Relaxed structures from a DFT study of TaF5 adsorbed on Si(111), with one H on each top Si atom

They can include metastable forms and reference structures, such as a clean host or a free molecule. Learned potentials proposed many of the starting structures, and made any amorphous part.

A slab (F5H18Si54Ta), relaxed in r2SCAN+rVV10 with the first 27 atoms held:
78
Lattice="11.531 0 0 -5.7655 9.9862 0 0 0 31" pbc="T T F"
H 1.922 1.11 5
H 5.766 1.11 5
H 9.609 1.11 5
H 0 4.438 5
H 3.844 4.438 5
H 7.687 4.438 5
H -1.922 7.767 5
H 1.922 7.767 5
H 5.766 7.767 5
Si 1.922 1.11 6.496
Si 5.766 1.11 6.496
Si 9.609 1.11 6.496
Si 0 4.438 6.496
Si 3.844 4.438 6.496
Si 7.687 4.438 6.496
Si -1.922 7.767 6.496
Si 1.922 7.767 6.496
Si 5.766 7.767 6.496
Si 0 0 7.28
Si 3.844 0 7.28
Si 7.687 0 7.28
Si -1.922 3.329 7.28
Si 1.922 3.329 7.28
Si 5.766 3.329 7.28
Si -3.844 6.657 7.28
Si 0 6.657 7.28
Si 3.844 6.657 7.28
Si -1.92 3.328 9.631
Si 1.922 3.328 9.628
Si 5.764 3.328 9.631
Si -3.843 6.658 9.632
Si 0.002 6.66 9.626
Si 3.842 6.661 9.627
Si -5.764 9.985 9.63
Si -1.923 9.985 9.629
Si 1.922 9.982 9.628
Si 0.003 2.217 10.417
Si 3.843 2.217 10.416
Si 7.688 2.215 10.413
Si -1.917 5.549 10.414
Si 1.923 5.549 10.408
Si 5.763 5.549 10.414
Si -3.843 8.876 10.422
Si 0 8.877 10.419
Si 3.846 8.877 10.419
Si 0.005 2.217 12.767
Si 3.842 2.217 12.767
Si 7.689 2.187 12.768
Si -1.891 5.56 12.77
Si 1.923 5.552 12.753
Si 5.737 5.56 12.77
Si -3.842 8.874 12.775
Si 0.001 8.876 12.77
Si 3.844 8.877 12.77
Si 7.689 4.437 13.409
Si 1.924 1.107 13.535
Si 5.756 1.107 13.543
Si 9.622 1.107 13.543
Si 0.019 4.432 13.536
Si 3.828 4.432 13.536
Si -1.919 7.773 13.546
Si 1.923 7.765 13.531
Si 5.766 7.773 13.546
H 7.688 4.431 14.925
H 1.924 1.112 15.029
H 5.758 1.107 15.036
H 9.62 1.108 15.036
H 0.045 4.44 15.026
H 3.802 4.44 15.026
H -1.908 7.769 15.039
H 1.923 7.756 15.025
H 5.756 7.768 15.039
F 7.673 2.606 16.639
F 7.704 6.273 16.626
F -2.004 4.424 16.654
F 5.85 4.455 16.655
Ta 7.689 4.441 17.027
F 7.689 4.446 18.866

A slab (F5H18Si54Ta), relaxed in r2SCAN+rVV10 with the first 27 atoms held:
78
Lattice="11.531 0 0 -5.7655 9.9862 0 0 0 31" pbc="T T F"
H 1.922 1.11 5
H 5.766 1.11 5
H 9.609 1.11 5
H 0 4.438 5
H 3.844 4.438 5
H 7.687 4.438 5
H -1.922 7.767 5
H 1.922 7.767 5
H 5.766 7.767 5
Si 1.922 1.11 6.496
Si 5.766 1.11 6.496
Si 9.609 1.11 6.496
Si 0 4.438 6.496
Si 3.844 4.438 6.496
Si 7.687 4.438 6.496
Si -1.922 7.767 6.496
Si 1.922 7.767 6.496
Si 5.766 7.767 6.496
Si 0 0 7.28
Si 3.844 0 7.28
Si 7.687 0 7.28
Si -1.922 3.329 7.28
Si 1.922 3.329 7.28
Si 5.766 3.329 7.28
Si -3.844 6.657 7.28
Si 0 6.657 7.28
Si 3.844 6.657 7.28
Si -1.921 3.329 9.628
Si 1.92 3.329 9.63
Si 5.769 3.329 9.63
Si -3.843 6.66 9.628
Si 0 6.66 9.627
Si 3.844 6.658 9.634
Si -1.922 9.981 9.624
Si 1.924 9.985 9.629
Si 5.764 9.985 9.63
Si 0 2.217 10.417
Si 3.845 2.214 10.402
Si 7.69 2.217 10.416
Si -1.921 5.549 10.408
Si 1.921 5.549 10.421
Si 5.769 5.549 10.422
Si -3.844 8.878 10.416
Si 0.001 8.878 10.414
Si 3.844 8.875 10.426
Si -0.002 2.218 12.767
Si 3.845 2.189 12.752
Si 7.692 2.217 12.766
Si -1.92 5.552 12.754
Si 1.894 5.562 12.78
Si 5.796 5.561 12.781
Si -3.841 8.878 12.766
Si -0.001 8.879 12.763
Si 3.845 8.873 12.781
Si 3.845 4.432 13.415
Si 1.917 1.109 13.536
Si 5.774 1.109 13.536
Si 9.611 1.108 13.536
Si -0.016 4.431 13.538
Si 7.708 4.43 13.538
Si -1.92 7.767 13.528
Si 1.916 7.78 13.548
Si 5.773 7.778 13.55
H 3.846 4.346 14.929
H 1.931 1.116 15.03
H 5.762 1.114 15.029
H 9.611 1.116 15.03
H -0.046 4.435 15.028
H 7.74 4.431 15.028
H -1.919 7.761 15.023
H 1.882 7.791 15.039
H 5.803 7.787 15.041
F 3.815 6.465 16.338
F 2.016 4.625 16.648
F 5.693 4.706 16.625
F 3.896 2.84 16.884
Ta 3.855 4.709 17.003
F 3.861 4.983 18.821
